Relaxed surfaces of Zr2Co2Ga3Al7 (Pma2)

Miller indices refer to the conventional cell with roughly a = 5.8 Å, b = 5.8 Å, c = 13.3 Å. A slab's termination, or an adsorbate's site, needn't be the most stable one. Unless it was free, the lattice is the bulk crystal's, which may come from another functional.

A (001) slab (28 Al, 8 Co, 12 Ga and 8 Zr atoms), relaxed in r2SCAN with the first 28 atoms held:
56
Lattice="5.7724 0 0 0 11.5345 0 0 0 26.3102" pbc="T T F"
Ga 1.443 1.442 6.261
Ga 4.329 4.325 6.261
Ga 1.443 7.209 6.261
Ga 4.329 10.093 6.261
Zr 4.329 1.442 6.382
Zr 1.443 4.325 6.382
Zr 4.329 7.209 6.382
Zr 1.443 10.092 6.382
Al 0 0 8.313
Al 2.886 0 8.313
Al -0.001 2.884 8.314
Al 2.886 2.883 8.314
Al 0 5.768 8.313
Al 2.886 5.767 8.313
Al -0.001 8.651 8.314
Al 2.886 8.65 8.314
Co 4.329 1.44 9.607
Co 1.443 4.327 9.607
Co 4.329 7.207 9.607
Co 1.443 10.095 9.607
Al 0 0 10.892
Al 2.886 0 10.892
Al 0 2.884 10.894
Al 2.886 2.884 10.894
Al 0 5.767 10.892
Al 2.886 5.767 10.892
Al 0 8.651 10.894
Al 2.886 8.651 10.894
Ga 1.442 1.443 12.927
Ga 4.328 4.324 12.927
Ga 1.442 7.21 12.927
Ga 4.328 10.091 12.927
Zr 4.329 1.438 12.956
Zr 1.443 4.33 12.956
Zr 4.329 7.205 12.956
Zr 1.443 10.097 12.956
Al 0.112 2.776 15.032
Al 2.998 2.991 15.032
Al 0.112 8.543 15.032
Al 2.998 8.758 15.032
Al 2.766 0.125 15.06
Al 5.653 5.643 15.06
Al 2.766 5.892 15.06
Al 5.653 11.41 15.06
Co 4.331 1.437 16.292
Co 1.444 4.33 16.292
Co 4.331 7.204 16.292
Co 1.444 10.098 16.292
Ga 0.584 0.551 17.483
Al 2.547 2.535 17.528
Al 5.433 3.233 17.528
Ga 3.47 5.216 17.483
Ga 0.584 6.319 17.483
Al 2.547 8.302 17.528
Al 5.433 9 17.528
Ga 3.47 10.983 17.483

A (001) slab with H added as an adsorbate (56 Al, 16 Co, 24 Ga, 1 H and 16 Zr atoms), relaxed in r2SCAN with the first 56 atoms held:
113
Lattice="-11.5448 0 0 -5.7724 -11.5345 0 0 0 26.3102" pbc="T T F"
Ga -15.874 -10.093 6.261
Ga -10.102 -10.093 6.261
Ga -12.988 -7.209 6.261
Ga -7.216 -7.209 6.261
Ga -10.102 -4.325 6.261
Ga -4.33 -4.325 6.261
Ga -7.216 -1.442 6.261
Ga -1.443 -1.442 6.261
Zr -12.988 -10.092 6.382
Zr -7.216 -10.092 6.382
Zr -10.102 -7.209 6.382
Zr -4.33 -7.209 6.382
Zr -12.988 -4.325 6.382
Zr -7.216 -4.325 6.382
Zr -10.102 -1.442 6.382
Zr -4.33 -1.442 6.382
Al -14.432 -8.651 8.314
Al -11.545 -8.65 8.314
Al -8.659 -8.651 8.314
Al -5.773 -8.65 8.314
Al -11.545 -5.767 8.313
Al -8.659 -5.768 8.313
Al -5.772 -5.767 8.313
Al -2.886 -5.768 8.313
Al -11.545 -2.883 8.314
Al -8.659 -2.884 8.314
Al -5.773 -2.883 8.314
Al -2.887 -2.884 8.314
Al -8.659 0 8.313
Al -5.772 0 8.313
Al -2.886 0 8.313
Al 0 0 8.313
Co -12.988 -10.095 9.607
Co -7.216 -10.095 9.607
Co -10.102 -7.207 9.607
Co -4.329 -7.207 9.607
Co -12.988 -4.327 9.607
Co -7.216 -4.327 9.607
Co -10.102 -1.44 9.607
Co -4.329 -1.44 9.607
Al -14.431 -8.651 10.894
Al -11.545 -8.651 10.894
Al -8.659 -8.651 10.894
Al -5.772 -8.651 10.894
Al -11.545 -5.767 10.892
Al -8.659 -5.767 10.892
Al -5.772 -5.767 10.892
Al -2.886 -5.767 10.892
Al -11.545 -2.884 10.894
Al -8.659 -2.884 10.894
Al -5.772 -2.884 10.894
Al -2.886 -2.884 10.894
Al -8.659 0 10.892
Al -5.772 0 10.892
Al -2.886 0 10.892
Al 0 0 10.892
Ga -15.878 -10.09 12.926
Ga -10.102 -10.091 12.928
Ga -12.989 -7.21 12.93
Ga -7.215 -7.211 12.932
Ga -10.102 -4.322 12.926
Ga -4.328 -4.323 12.924
Ga -7.218 -1.443 12.925
Ga -1.443 -1.444 12.93
Zr -12.99 -10.092 12.954
Zr -7.219 -10.096 12.958
Zr -10.103 -7.21 12.957
Zr -4.331 -7.202 12.954
Zr -12.984 -4.334 12.958
Zr -7.212 -4.329 12.954
Zr -10.104 -1.437 12.957
Zr -4.326 -1.438 12.954
Al -14.562 -11.414 15.046
Al -11.431 -8.768 15.038
Al -5.675 -8.745 15.022
Al -14.332 -8.544 15.021
Al -8.53 -8.53 15.048
Al -8.769 -5.655 15.01
Al -11.43 -2.989 15.032
Al -5.661 -2.989 15.018
Al -8.552 -2.778 15.029
Al -2.772 -2.784 15.024
Al -5.892 -0.119 15.035
Al -8.783 -11.401 15.056
Al -11.651 -5.902 15.067
Al -5.895 -5.889 15.068
Al -2.998 -5.641 15.05
Al -0.124 -0.122 15.065
Co -13.014 -10.103 16.276
Co -7.223 -10.093 16.312
Co -10.086 -7.226 16.332
Co -4.326 -7.19 16.284
Co -12.97 -4.336 16.294
Co -7.21 -4.325 16.3
Co -10.099 -1.434 16.311
Co -4.327 -1.441 16.268
Al -9.178 -9.214 17.448
Ga -5.1 -5.145 17.44
Ga -11.092 -11.091 17.499
Ga -16.736 -10.993 17.496
Al -14.768 -8.984 17.523
Al -6.029 -8.364 17.521
Al -11.924 -8.316 17.528
Ga -13.846 -6.324 17.475
Ga -8.278 -6.119 17.467
Ga -10.996 -5.212 17.501
Al -8.986 -3.215 17.537
Al -3.187 -3.193 17.533
Al -11.884 -2.533 17.531
Al -6.091 -2.521 17.521
Ga -2.304 -0.556 17.477
Ga -8.078 -0.548 17.476
H -7.137 -7.268 18.377

A (001) slab with H added as an adsorbate (56 Al, 16 Co, 24 Ga, 1 H and 16 Zr atoms), relaxed in r2SCAN with the first 56 atoms held:
113
Lattice="-11.5448 0 0 -5.7724 -11.5345 0 0 0 26.3102" pbc="T T F"
Ga -16.728 -10.981 6.333
Ga -10.955 -10.981 6.333
Al -14.762 -8.996 6.285
Al -8.99 -8.996 6.285
Al -11.876 -8.306 6.285
Al -6.104 -8.306 6.285
Ga -13.842 -6.321 6.333
Ga -8.069 -6.321 6.333
Ga -10.955 -5.214 6.333
Ga -5.183 -5.214 6.333
Al -8.99 -3.228 6.285
Al -3.217 -3.228 6.285
Al -11.876 -2.539 6.285
Al -6.104 -2.539 6.285
Ga -8.069 -0.554 6.333
Ga -2.297 -0.554 6.333
Co -12.984 -10.098 7.522
Co -7.212 -10.098 7.522
Co -10.098 -7.203 7.522
Co -4.326 -7.203 7.522
Co -12.984 -4.331 7.522
Co -7.212 -4.331 7.522
Co -10.098 -1.436 7.522
Co -4.326 -1.436 7.522
Al -14.542 -11.418 8.759
Al -8.77 -11.418 8.759
Al -11.442 -8.748 8.788
Al -5.67 -8.748 8.788
Al -14.328 -8.553 8.788
Al -8.556 -8.553 8.788
Al -11.656 -5.884 8.759
Al -5.884 -5.884 8.759
Al -8.77 -5.65 8.759
Al -2.997 -5.65 8.759
Al -11.442 -2.981 8.788
Al -5.67 -2.981 8.788
Al -8.556 -2.786 8.788
Al -2.784 -2.786 8.788
Al -5.884 -0.117 8.759
Al -0.111 -0.117 8.759
Ga -15.874 -10.091 10.866
Zr -12.988 -10.097 10.872
Ga -10.102 -10.091 10.866
Zr -7.216 -10.097 10.872
Ga -12.988 -7.211 10.866
Zr -10.102 -7.205 10.872
Ga -7.216 -7.211 10.866
Zr -4.329 -7.205 10.872
Zr -12.988 -4.33 10.872
Ga -10.102 -4.324 10.866
Zr -7.216 -4.33 10.872
Ga -4.329 -4.324 10.866
Zr -10.102 -1.437 10.872
Ga -7.216 -1.444 10.866
Zr -4.329 -1.437 10.872
Ga -1.443 -1.444 10.866
Al -17.312 -11.529 12.928
Al -11.533 -11.528 12.927
Al -14.436 -8.657 12.928
Al -8.668 -8.659 12.928
Al -11.553 -8.643 12.922
Al -5.78 -8.643 12.907
Al -14.423 -5.775 12.935
Al -11.539 -5.758 12.926
Al -8.648 -5.777 12.921
Al -5.762 -5.757 12.927
Al -11.554 -2.878 12.923
Al -8.667 -2.891 12.92
Al -5.779 -2.872 12.923
Al -2.894 -2.892 12.926
Al -8.652 -0.006 12.918
Al -2.876 -0.009 12.936
Co -12.983 -10.095 14.205
Co -7.214 -10.092 14.211
Co -10.107 -7.207 14.203
Co -4.33 -7.208 14.21
Co -12.991 -4.326 14.21
Co -7.214 -4.321 14.201
Co -10.102 -1.445 14.202
Co -4.323 -1.441 14.211
Al -17.307 -11.525 15.51
Al -11.527 -11.527 15.506
Al -8.645 -11.525 15.523
Al -14.439 -8.659 15.511
Al -11.545 -8.653 15.5
Al -8.663 -8.651 15.508
Al -5.779 -8.644 15.459
Al -11.557 -5.772 15.503
Al -8.676 -5.753 15.491
Al -5.775 -5.766 15.506
Al -2.899 -5.776 15.523
Al -11.544 -2.884 15.502
Al -8.66 -2.886 15.498
Al -5.768 -2.884 15.5
Al -2.885 -2.884 15.504
Al -8.634 -0.021 15.486
Zr -12.988 -10.093 17.443
Zr -10.113 -7.211 17.443
Zr -12.99 -4.32 17.441
Zr -7.218 -4.322 17.438
Zr -10.096 -1.435 17.437
Zr -4.323 -1.446 17.443
Zr -7.133 -10.018 17.472
Zr -4.407 -7.288 17.47
Ga -13.011 -7.21 17.542
Ga -7.284 -7.144 17.515
Ga -10.106 -4.331 17.548
Ga -7.206 -1.443 17.538
Ga -1.436 -1.427 17.548
Ga -15.789 -10.175 17.602
Ga -10.075 -10.092 17.558
Ga -4.334 -4.341 17.554
H -5.538 -8.884 18.398

A (001) slab with H added as an adsorbate (56 Al, 16 Co, 24 Ga, 1 H and 16 Zr atoms), relaxed in r2SCAN with the first 56 atoms held:
113
Lattice="-11.5448 0 0 -5.7724 -11.5345 0 0 0 26.3102" pbc="T T F"
Ga -15.874 -10.093 6.261
Ga -10.102 -10.093 6.261
Ga -12.988 -7.209 6.261
Ga -7.216 -7.209 6.261
Ga -10.102 -4.325 6.261
Ga -4.33 -4.325 6.261
Ga -7.216 -1.442 6.261
Ga -1.443 -1.442 6.261
Zr -12.988 -10.092 6.382
Zr -7.216 -10.092 6.382
Zr -10.102 -7.209 6.382
Zr -4.33 -7.209 6.382
Zr -12.988 -4.325 6.382
Zr -7.216 -4.325 6.382
Zr -10.102 -1.442 6.382
Zr -4.33 -1.442 6.382
Al -14.432 -8.651 8.314
Al -11.545 -8.65 8.314
Al -8.659 -8.651 8.314
Al -5.773 -8.65 8.314
Al -11.545 -5.767 8.313
Al -8.659 -5.768 8.313
Al -5.772 -5.767 8.313
Al -2.886 -5.768 8.313
Al -11.545 -2.883 8.314
Al -8.659 -2.884 8.314
Al -5.773 -2.883 8.314
Al -2.887 -2.884 8.314
Al -8.659 0 8.313
Al -5.772 0 8.313
Al -2.886 0 8.313
Al 0 0 8.313
Co -12.988 -10.095 9.607
Co -7.216 -10.095 9.607
Co -10.102 -7.207 9.607
Co -4.329 -7.207 9.607
Co -12.988 -4.327 9.607
Co -7.216 -4.327 9.607
Co -10.102 -1.44 9.607
Co -4.329 -1.44 9.607
Al -14.431 -8.651 10.894
Al -11.545 -8.651 10.894
Al -8.659 -8.651 10.894
Al -5.772 -8.651 10.894
Al -11.545 -5.767 10.892
Al -8.659 -5.767 10.892
Al -5.772 -5.767 10.892
Al -2.886 -5.767 10.892
Al -11.545 -2.884 10.894
Al -8.659 -2.884 10.894
Al -5.772 -2.884 10.894
Al -2.886 -2.884 10.894
Al -8.659 0 10.892
Al -5.772 0 10.892
Al -2.886 0 10.892
Al 0 0 10.892
Ga -15.871 -10.09 12.934
Ga -10.105 -10.091 12.93
Ga -12.994 -7.214 12.935
Ga -7.215 -7.211 12.927
Ga -10.105 -4.325 12.924
Ga -4.33 -4.324 12.927
Ga -7.215 -1.442 12.93
Ga -1.441 -1.441 12.937
Zr -12.991 -10.094 12.961
Zr -7.219 -10.091 12.954
Zr -10.105 -7.208 12.954
Zr -4.327 -7.209 12.961
Zr -12.99 -4.33 12.956
Zr -7.215 -4.329 12.954
Zr -10.095 -1.441 12.953
Zr -4.328 -1.435 12.958
Al -11.447 -8.751 15.019
Al -5.658 -8.759 15.037
Al -8.553 -8.54 15.034
Al -5.895 -5.894 15.045
Al -8.782 -5.648 15.036
Al -11.448 -2.978 15.026
Al -5.668 -2.989 15.023
Al -8.556 -2.784 15.023
Al -2.78 -2.783 15.032
Al -0.065 -0.068 14.982
Al -14.539 -11.421 15.073
Al -8.759 -11.416 15.057
Al -14.356 -8.587 15.086
Al -11.674 -5.887 15.051
Al -3.007 -5.652 15.05
Al -5.882 -0.127 15.053
Co -12.967 -10.111 16.285
Co -7.204 -10.083 16.329
Co -10.117 -7.193 16.281
Co -4.342 -7.204 16.286
Co -12.992 -4.334 16.306
Co -7.222 -4.335 16.267
Co -10.102 -1.444 16.311
Co -4.326 -1.446 16.301
Ga -17.234 -11.466 17.516
Ga -10.971 -10.969 17.48
Al -9.012 -8.967 17.536
Al -11.852 -8.314 17.523
Al -6.213 -8.149 17.476
Ga -13.867 -6.272 17.486
Ga -8.15 -6.253 17.483
Ga -10.941 -5.225 17.473
Ga -5.223 -5.25 17.479
Al -3.267 -3.29 17.516
Al -8.953 -3.227 17.532
Al -6.103 -2.582 17.53
Ga -8.008 -0.576 17.469
Ga -2.468 -0.55 17.523
Al -11.851 -2.637 17.552
Al -14.591 -8.831 17.677
H -15.221 -9.433 19.031

A (001) slab with N added as an adsorbate (56 Al, 16 Co, 24 Ga, 1 N and 16 Zr atoms), relaxed in r2SCAN with the first 56 atoms held:
113
Lattice="-11.5448 0 0 -5.7724 -11.5345 0 0 0 26.3102" pbc="T T F"
Ga -15.874 -10.093 6.261
Ga -10.102 -10.093 6.261
Ga -12.988 -7.209 6.261
Ga -7.216 -7.209 6.261
Ga -10.102 -4.325 6.261
Ga -4.33 -4.325 6.261
Ga -7.216 -1.442 6.261
Ga -1.443 -1.442 6.261
Zr -12.988 -10.092 6.382
Zr -7.216 -10.092 6.382
Zr -10.102 -7.209 6.382
Zr -4.33 -7.209 6.382
Zr -12.988 -4.325 6.382
Zr -7.216 -4.325 6.382
Zr -10.102 -1.442 6.382
Zr -4.33 -1.442 6.382
Al -14.432 -8.651 8.314
Al -11.545 -8.65 8.314
Al -8.659 -8.651 8.314
Al -5.773 -8.65 8.314
Al -11.545 -5.767 8.313
Al -8.659 -5.768 8.313
Al -5.772 -5.767 8.313
Al -2.886 -5.768 8.313
Al -11.545 -2.883 8.314
Al -8.659 -2.884 8.314
Al -5.773 -2.883 8.314
Al -2.887 -2.884 8.314
Al -8.659 0 8.313
Al -5.772 0 8.313
Al -2.886 0 8.313
Al 0 0 8.313
Co -12.988 -10.095 9.607
Co -7.216 -10.095 9.607
Co -10.102 -7.207 9.607
Co -4.329 -7.207 9.607
Co -12.988 -4.327 9.607
Co -7.216 -4.327 9.607
Co -10.102 -1.44 9.607
Co -4.329 -1.44 9.607
Al -14.431 -8.651 10.894
Al -11.545 -8.651 10.894
Al -8.659 -8.651 10.894
Al -5.772 -8.651 10.894
Al -11.545 -5.767 10.892
Al -8.659 -5.767 10.892
Al -5.772 -5.767 10.892
Al -2.886 -5.767 10.892
Al -11.545 -2.884 10.894
Al -8.659 -2.884 10.894
Al -5.772 -2.884 10.894
Al -2.886 -2.884 10.894
Al -8.659 0 10.892
Al -5.772 0 10.892
Al -2.886 0 10.892
Al 0 0 10.892
Ga -15.876 -10.09 12.945
Ga -10.105 -10.089 12.924
Ga -12.991 -7.212 12.941
Ga -7.219 -7.208 12.928
Ga -10.101 -4.325 12.942
Ga -4.331 -4.325 12.929
Ga -7.218 -1.44 12.938
Ga -1.445 -1.444 12.933
Zr -12.995 -10.096 12.963
Zr -7.21 -10.094 12.96
Zr -10.107 -7.206 12.956
Zr -4.329 -7.214 12.96
Zr -12.98 -4.326 12.953
Zr -7.223 -4.325 12.951
Zr -10.098 -1.435 12.961
Zr -4.336 -1.435 12.953
Al -8.769 -11.441 15.029
Al -11.452 -8.742 15.039
Al -8.582 -8.565 15.013
Al -5.869 -5.857 15.022
Al -2.975 -5.646 15.032
Al -11.445 -2.983 15.038
Al -5.676 -2.977 15.033
Al -8.549 -2.8 15.035
Al -2.784 -2.792 15.028
Al -14.54 -11.419 15.089
Al -5.708 -8.706 15.066
Al -14.344 -8.568 15.07
Al -11.647 -5.882 15.069
Al -8.762 -5.663 15.079
Al -5.886 -0.122 15.067
Al -0.083 -0.099 15.054
Co -7.241 -10.117 16.234
Co -4.314 -7.159 16.231
Co -12.977 -10.103 16.308
Co -10.089 -7.212 16.305
Co -7.201 -4.354 16.292
Co -12.987 -4.331 16.304
Co -10.088 -1.459 16.299
Co -4.317 -1.439 16.295
Ga -16.836 -11.183 17.547
Ga -10.929 -10.958 17.485
Al -8.937 -8.996 17.538
Al -11.877 -8.298 17.549
Ga -7.936 -6.421 17.48
Ga -13.9 -6.314 17.492
Ga -5.196 -5.274 17.491
Ga -10.948 -5.239 17.503
Al -8.98 -3.26 17.535
Al -3.214 -3.223 17.54
Ga -7.979 -0.623 17.469
Ga -2.316 -0.511 17.491
Al -14.741 -8.992 17.613
Al -11.857 -2.57 17.556
Al -6.064 -2.599 17.557
Al -5.929 -8.494 17.681
N -16.234 -9.637 18.463

A (001) slab with N added as an adsorbate (56 Al, 16 Co, 24 Ga, 1 N and 16 Zr atoms), relaxed in r2SCAN with the first 56 atoms held:
113
Lattice="-11.5448 0 0 -5.7724 -11.5345 0 0 0 26.3102" pbc="T T F"
Ga -16.728 -10.981 6.333
Ga -10.955 -10.981 6.333
Al -14.762 -8.996 6.285
Al -8.99 -8.996 6.285
Al -11.876 -8.306 6.285
Al -6.104 -8.306 6.285
Ga -13.842 -6.321 6.333
Ga -8.069 -6.321 6.333
Ga -10.955 -5.214 6.333
Ga -5.183 -5.214 6.333
Al -8.99 -3.228 6.285
Al -3.217 -3.228 6.285
Al -11.876 -2.539 6.285
Al -6.104 -2.539 6.285
Ga -8.069 -0.554 6.333
Ga -2.297 -0.554 6.333
Co -12.984 -10.098 7.522
Co -7.212 -10.098 7.522
Co -10.098 -7.203 7.522
Co -4.326 -7.203 7.522
Co -12.984 -4.331 7.522
Co -7.212 -4.331 7.522
Co -10.098 -1.436 7.522
Co -4.326 -1.436 7.522
Al -14.542 -11.418 8.759
Al -8.77 -11.418 8.759
Al -11.442 -8.748 8.788
Al -5.67 -8.748 8.788
Al -14.328 -8.553 8.788
Al -8.556 -8.553 8.788
Al -11.656 -5.884 8.759
Al -5.884 -5.884 8.759
Al -8.77 -5.65 8.759
Al -2.997 -5.65 8.759
Al -11.442 -2.981 8.788
Al -5.67 -2.981 8.788
Al -8.556 -2.786 8.788
Al -2.784 -2.786 8.788
Al -5.884 -0.117 8.759
Al -0.111 -0.117 8.759
Ga -15.874 -10.091 10.866
Zr -12.988 -10.097 10.872
Ga -10.102 -10.091 10.866
Zr -7.216 -10.097 10.872
Ga -12.988 -7.211 10.866
Zr -10.102 -7.205 10.872
Ga -7.216 -7.211 10.866
Zr -4.329 -7.205 10.872
Zr -12.988 -4.33 10.872
Ga -10.102 -4.324 10.866
Zr -7.216 -4.33 10.872
Ga -4.329 -4.324 10.866
Zr -10.102 -1.437 10.872
Ga -7.216 -1.444 10.866
Zr -4.329 -1.437 10.872
Ga -1.443 -1.444 10.866
Al -17.306 -11.519 12.932
Al -11.534 -11.521 12.918
Al -14.447 -8.66 12.928
Al -8.662 -8.661 12.928
Al -11.554 -8.641 12.92
Al -5.782 -8.641 12.935
Al -14.429 -5.783 12.921
Al -11.536 -5.761 12.918
Al -8.649 -5.774 12.922
Al -5.764 -5.763 12.932
Al -11.553 -2.871 12.914
Al -8.668 -2.893 12.928
Al -5.782 -2.877 12.914
Al -2.895 -2.893 12.912
Al -8.648 -0.012 12.923
Al -2.868 -0.003 12.921
Co -12.987 -10.094 14.197
Co -10.102 -7.207 14.197
Co -12.984 -4.324 14.181
Co -7.215 -4.321 14.201
Co -10.101 -1.446 14.202
Co -4.332 -1.442 14.181
Co -7.2 -10.079 14.265
Co -4.344 -7.222 14.265
Al -14.459 -11.511 15.498
Al -11.542 -8.653 15.495
Al -8.682 -8.65 15.502
Al -5.769 -8.654 15.546
Al -14.401 -8.644 15.502
Al -11.526 -5.767 15.494
Al -8.637 -5.783 15.498
Al -14.394 -5.738 15.483
Al -5.766 -5.737 15.507
Al -11.537 -2.9 15.485
Al -8.656 -2.88 15.511
Al -5.774 -2.872 15.485
Al -2.883 -2.881 15.487
Al -11.557 -0.036 15.506
Al -5.797 -0.005 15.494
Al -2.929 -0.022 15.483
Zr -7.274 -10.149 17.443
Zr -4.271 -7.153 17.443
Zr -12.965 -4.329 17.432
Zr -4.352 -1.438 17.432
Zr -13.009 -10.07 17.452
Ga -10.145 -10.116 17.535
Ga -12.944 -7.185 17.534
Zr -10.08 -7.23 17.452
Ga -10.079 -4.342 17.541
Zr -7.19 -4.33 17.451
Ga -4.304 -4.278 17.521
Ga -1.469 -1.488 17.521
Zr -10.127 -1.436 17.451
Ga -7.238 -1.424 17.541
N -5.772 -8.65 17.553
Ga -15.813 -10.163 17.832
Ga -7.276 -7.138 17.831
